Relaxed structures: Cmcm InI(010) on Pca21 HfO2(110)

3 cells of InI(010) on 2 of HfO2(110), with [100] along [001]; the film is strained by +3.8% and +2.5% in the plane and −1.7% along its normal. The learned potential PET-MAD placed the film on the substrate, for up to three pairs of terminations. DFT then relaxed up to 6 Å on each side of the interface, with the rest of the substrate held and the rest of the film rigid, and the same atoms of each slab alone.

The interface (40 Hf, 24 I, 24 In and 80 O atoms), relaxed in r2SCAN+rVV10:
168
Lattice="5.0371 0 0 0 14.4806 0 0 0 56" pbc="T T F"
O 3.401 0.472 7.385
O 1.214 3.314 7.353
O 3.401 7.713 7.385
O 1.214 10.554 7.353
O 3.82 3.242 7.529
O 3.82 10.482 7.529
Hf 4.978 1.577 7.83
Hf 0.032 4.904 7.797
Hf 4.978 8.818 7.83
Hf 0.032 12.144 7.797
O 0.848 6.813 7.876
O 0.848 14.053 7.876
O 3.265 5.319 8.688
O 3.265 12.559 8.688
Hf 2.527 3.36 9.107
Hf 2.541 7.155 9.129
Hf 2.527 10.6 9.107
Hf 2.541 14.396 9.129
O 1.272 1.675 9.455
O 1.272 8.915 9.455
O 3.815 1.631 9.564
O 0.751 4.509 9.557
O 3.815 8.872 9.564
O 0.751 11.749 9.557
O 1.259 6.786 10.93
O 1.259 14.026 10.93
O 3.223 3.944 10.977
O 3.223 11.184 10.977
O 3.778 6.698 11.071
O 3.778 13.939 11.071
Hf 0.021 1.244 11.243
Hf 0.021 8.484 11.243
Hf 5.015 5.037 11.39
Hf 5.015 12.277 11.39
O 0.703 3.073 11.839
O 0.703 10.313 11.839
O 3.213 1.577 12.283
O 3.213 8.817 12.283
Hf 2.522 6.875 12.789
Hf 2.522 14.115 12.789
Hf 2.522 3.377 12.917
Hf 2.522 10.617 12.917
O 0.694 0.687 13.137
O 1.261 5.201 13.063
O 0.694 7.927 13.137
O 1.261 12.441 13.063
O 3.779 5.086 13.173
O 3.779 12.326 13.173
O 3.213 0.195 14.613
O 1.261 3.036 14.578
O 3.213 7.435 14.613
O 1.261 10.276 14.578
O 3.779 2.921 14.688
O 3.779 10.162 14.688
Hf 0.003 4.745 14.834
Hf 0.003 11.985 14.834
Hf 0.003 1.247 14.962
Hf 0.003 8.488 14.962
O 0.694 6.545 15.468
O 0.694 13.785 15.468
O 3.213 5.05 15.9
O 3.213 12.291 15.9
Hf 2.522 3.107 16.406
Hf 2.522 10.348 16.406
Hf 2.522 6.85 16.534
Hf 2.522 14.091 16.534
O 1.261 1.434 16.68
O 1.261 8.674 16.68
O 3.779 1.319 16.79
O 0.694 4.16 16.755
O 3.779 8.559 16.79
O 0.694 11.401 16.755
O 3.213 3.668 18.231
O 1.261 6.509 18.195
O 3.213 10.908 18.231
O 1.261 13.749 18.195
O 3.779 6.394 18.306
O 3.779 13.635 18.306
Hf 0.003 0.978 18.451
Hf 0.003 8.218 18.451
Hf 0.003 4.721 18.579
Hf 0.003 11.961 18.579
O 0.686 2.776 19.065
O 0.696 10.019 19.076
O 3.198 1.266 19.509
O 3.223 8.529 19.537
Hf 2.511 6.575 20.005
Hf 2.507 13.801 20.009
Hf 2.542 3.102 20.099
Hf 2.514 10.337 20.152
O 1.261 4.905 20.293
O 1.242 12.15 20.31
O 0.686 0.373 20.385
O 3.781 4.812 20.407
O 0.702 7.648 20.398
O 3.763 12.03 20.446
O 1.286 2.723 21.742
O 3.798 2.644 21.808
O 3.248 7.077 21.836
O 1.256 10.003 21.821
O 3.239 14.306 21.866
O 3.744 9.905 21.958
Hf 0.009 4.446 22.138
Hf 5.026 0.968 22.221
Hf 5.01 8.224 22.249
Hf 5.013 11.688 22.191
O 0.71 6.247 22.725
O 0.727 13.485 22.779
O 3.285 4.737 23.255
Hf 2.471 2.805 23.441
O 3.267 12.033 23.465
Hf 2.441 10.03 23.635
Hf 2.497 6.628 23.657
Hf 2.511 13.973 23.721
O 1.28 1.155 23.79
O 1.289 8.341 23.814
O 0.773 3.783 23.941
O 3.747 1.164 23.954
O 3.733 8.243 24.032
O 0.705 11.023 24.005
In 4.999 2.507 25.886
In 0.052 12.239 25.901
In 5.011 8.005 26.177
I 2.587 5.579 26.459
I 2.613 10.244 26.698
I 2.446 0.081 26.769
I 5.019 2.773 29.526
I 4.998 12.359 29.508
I 4.992 7.611 29.623
In 2.057 0.308 30.075
In 2.075 5.177 30.065
In 2.067 10.022 30.194
In 2.599 2.753 32.586
In 2.599 7.58 32.586
In 2.599 12.407 32.586
I 0.078 0.338 33.104
I 0.078 5.165 33.104
I 0.078 9.992 33.104
I 2.598 2.754 35.753
I 2.598 7.581 35.753
I 2.598 12.408 35.753
In 0.082 0.338 36.271
In 0.082 5.165 36.271
In 0.082 9.992 36.271
In 0.081 2.753 38.792
In 0.081 7.58 38.792
In 0.081 12.407 38.792
I 2.596 0.338 39.309
I 2.596 5.165 39.309
I 2.596 9.992 39.309
I 0.079 2.754 41.958
I 0.079 7.581 41.958
I 0.079 12.408 41.958
In 2.6 0.338 42.476
In 2.6 5.165 42.476
In 2.6 9.992 42.476
In 2.575 2.748 45.01
In 2.575 7.575 45.01
In 2.575 12.402 45.01
I 0.071 0.338 45.503
I 0.071 5.165 45.503
I 0.071 9.992 45.503
I 2.599 2.763 48.187
I 2.599 7.59 48.187
I 2.599 12.417 48.187
In 0.08 0.341 48.689
In 0.08 5.168 48.689
In 0.08 9.995 48.689

The strained slab of Cmcm InI(010) alone (24 I and 24 In atoms), relaxed in r2SCAN+rVV10:
48
Lattice="5.0371 0 0 0 14.4806 0 0 0 35.84" pbc="T T F"
In 0.054 2.743 6.806
In 0.054 7.569 6.806
In 0.054 12.396 6.806
I 2.573 0.33 7.253
I 2.573 5.157 7.253
I 2.573 9.984 7.253
I 0.054 2.744 9.934
I 0.054 7.57 9.934
I 0.054 12.397 9.934
In 2.573 0.331 10.415
In 2.573 5.158 10.415
In 2.573 9.984 10.415
In 2.576 2.746 12.969
In 2.576 7.573 12.969
In 2.576 12.4 12.969
I 0.055 0.33 13.487
I 0.055 5.157 13.487
I 0.055 9.984 13.487
I 2.575 2.746 16.136
I 2.575 7.573 16.136
I 2.575 12.4 16.136
In 0.059 0.33 16.654
In 0.059 5.157 16.654
In 0.059 9.984 16.654
In 0.058 2.746 19.175
In 0.058 7.573 19.175
In 0.058 12.4 19.175
I 2.573 0.33 19.692
I 2.573 5.157 19.692
I 2.573 9.984 19.692
I 0.056 2.746 22.342
I 0.056 7.573 22.342
I 0.056 12.4 22.342
In 2.577 0.33 22.859
In 2.577 5.157 22.859
In 2.577 9.984 22.859
In 2.552 2.74 25.393
In 2.552 7.567 25.393
In 2.552 12.394 25.393
I 0.048 0.331 25.886
I 0.048 5.158 25.886
I 0.048 9.985 25.886
I 2.576 2.756 28.57
I 2.576 7.582 28.57
I 2.576 12.409 28.57
In 0.057 0.334 29.073
In 0.057 5.161 29.073
In 0.057 9.988 29.073

The interface (40 Hf, 24 I, 24 In and 80 O atoms), relaxed in r2SCAN+rVV10:
168
Lattice="5.0371 0 0 0 14.4806 0 0 0 56" pbc="T T F"
O 2.795 5.448 6.968
O 2.795 12.689 6.968
Hf 2.341 3.586 7.734
Hf 2.341 10.826 7.734
O 1.345 1.646 7.855
O 3.802 1.599 7.853
Hf 2.594 7.216 7.902
O 3.802 8.839 7.853
O 1.345 8.886 7.855
Hf 2.594 14.456 7.902
O 0.573 4.338 8.014
O 0.573 11.579 8.014
O 3.14 4.017 9.44
O 1.236 6.777 9.355
O 3.14 11.258 9.44
O 1.236 14.017 9.355
Hf 0.006 1.331 9.478
O 3.785 6.713 9.509
Hf 0.006 8.572 9.478
O 3.785 13.953 9.509
Hf 0.004 5.002 9.795
Hf 0.004 12.242 9.795
O 0.665 3.06 10.316
O 0.665 10.3 10.316
O 3.188 1.602 10.671
O 3.188 8.843 10.671
Hf 2.492 6.926 11.254
Hf 2.492 14.167 11.254
Hf 2.506 3.368 11.385
Hf 2.506 10.608 11.385
O 1.266 5.207 11.508
O 1.266 12.447 11.508
O 0.689 0.696 11.561
O 3.778 5.075 11.61
O 0.689 7.936 11.561
O 3.778 12.315 11.61
O 1.261 3.036 13.023
O 1.261 10.276 13.023
O 3.213 0.195 13.058
O 3.779 2.921 13.133
O 3.213 7.435 13.058
O 3.779 10.162 13.133
Hf 0.003 4.745 13.278
Hf 0.003 11.985 13.278
Hf 0.003 1.247 13.406
Hf 0.003 8.488 13.406
O 0.694 6.545 13.912
O 0.694 13.785 13.912
O 3.213 5.05 14.345
O 3.213 12.291 14.345
Hf 2.522 3.107 14.851
Hf 2.522 10.348 14.851
Hf 2.522 6.85 14.979
Hf 2.522 14.091 14.979
O 1.261 1.434 15.124
O 1.261 8.674 15.124
O 3.779 1.319 15.234
O 0.694 4.16 15.199
O 3.779 8.559 15.234
O 0.694 11.401 15.199
O 1.261 6.509 16.64
O 1.261 13.749 16.64
O 3.213 3.668 16.675
O 3.213 10.908 16.675
O 3.779 6.394 16.75
O 3.779 13.635 16.75
Hf 0.003 0.978 16.896
Hf 0.003 8.218 16.896
Hf 0.003 4.721 17.023
Hf 0.003 11.961 17.023
O 0.694 2.778 17.529
O 0.694 10.018 17.529
O 3.213 1.283 17.962
O 3.213 8.523 17.962
Hf 2.522 6.581 18.468
Hf 2.522 13.821 18.468
Hf 2.522 3.083 18.596
Hf 2.522 10.323 18.596
O 1.261 4.907 18.741
O 1.261 12.147 18.741
O 0.694 0.393 18.816
O 0.694 7.634 18.816
O 3.779 4.792 18.852
O 3.779 12.032 18.852
O 1.268 2.726 20.231
O 3.172 7.163 20.285
O 1.227 10.022 20.283
O 3.244 14.347 20.328
O 3.792 2.594 20.369
O 3.746 9.876 20.364
Hf 0 4.431 20.474
Hf 5.008 11.729 20.543
Hf 0.015 0.926 20.636
Hf 4.993 8.184 20.599
O 0.606 6.241 21.133
O 0.724 13.465 21.247
O 3.152 4.739 21.481
O 3.184 11.972 21.635
Hf 2.535 2.834 22.098
Hf 2.47 10.046 22.088
Hf 2.495 6.497 22.231
O 1.286 1.157 22.326
O 1.229 8.335 22.316
O 0.654 3.837 22.379
Hf 2.608 13.794 22.376
O 3.726 8.307 22.476
O 0.617 11.062 22.519
O 3.806 1.052 22.554
O 1.233 6.118 23.831
O 3.763 6.129 23.814
O 3.176 3.455 23.879
Hf 0.014 7.702 23.912
O 4.126 13.304 23.929
O 3.016 10.592 23.976
Hf 0.145 0.707 24.058
Hf 4.934 4.398 24.112
O 1.62 13.9 24.174
Hf 4.755 11.326 24.26
O 0.57 2.568 24.779
O 0.387 9.42 24.816
In 2.347 3.045 26.312
In 2.299 8.905 26.339
In 2.403 13.129 26.369
I 0.082 5.839 26.875
I 4.887 0.58 27.14
I 4.948 11.014 27.371
I 2.325 8.347 29.767
I 2.302 3.47 29.929
I 2.302 13.166 29.98
In 4.458 5.882 30.311
In 4.397 1.081 30.551
In 4.369 10.759 30.598
In 4.916 3.506 32.958
In 4.916 8.332 32.958
In 4.916 13.159 32.958
I 2.394 1.09 33.475
I 2.394 5.917 33.475
I 2.394 10.744 33.475
I 4.914 3.506 36.125
I 4.914 8.333 36.125
I 4.914 13.159 36.125
In 2.398 1.09 36.642
In 2.398 5.917 36.642
In 2.398 10.744 36.642
In 2.397 3.506 39.163
In 2.397 8.332 39.163
In 2.397 13.159 39.163
I 4.913 1.09 39.681
I 4.913 5.917 39.681
I 4.913 10.744 39.681
I 2.396 3.506 42.33
I 2.396 8.333 42.33
I 2.396 13.159 42.33
In 4.917 1.09 42.847
In 4.917 5.917 42.847
In 4.917 10.744 42.847
In 4.891 3.5 45.382
In 4.891 8.327 45.382
In 4.891 13.154 45.382
I 2.388 1.091 45.875
I 2.388 5.917 45.875
I 2.388 10.744 45.875
I 4.916 3.515 48.559
I 4.916 8.342 48.559
I 4.916 13.169 48.559
In 2.396 1.093 49.061
In 2.396 5.92 49.061
In 2.396 10.747 49.061
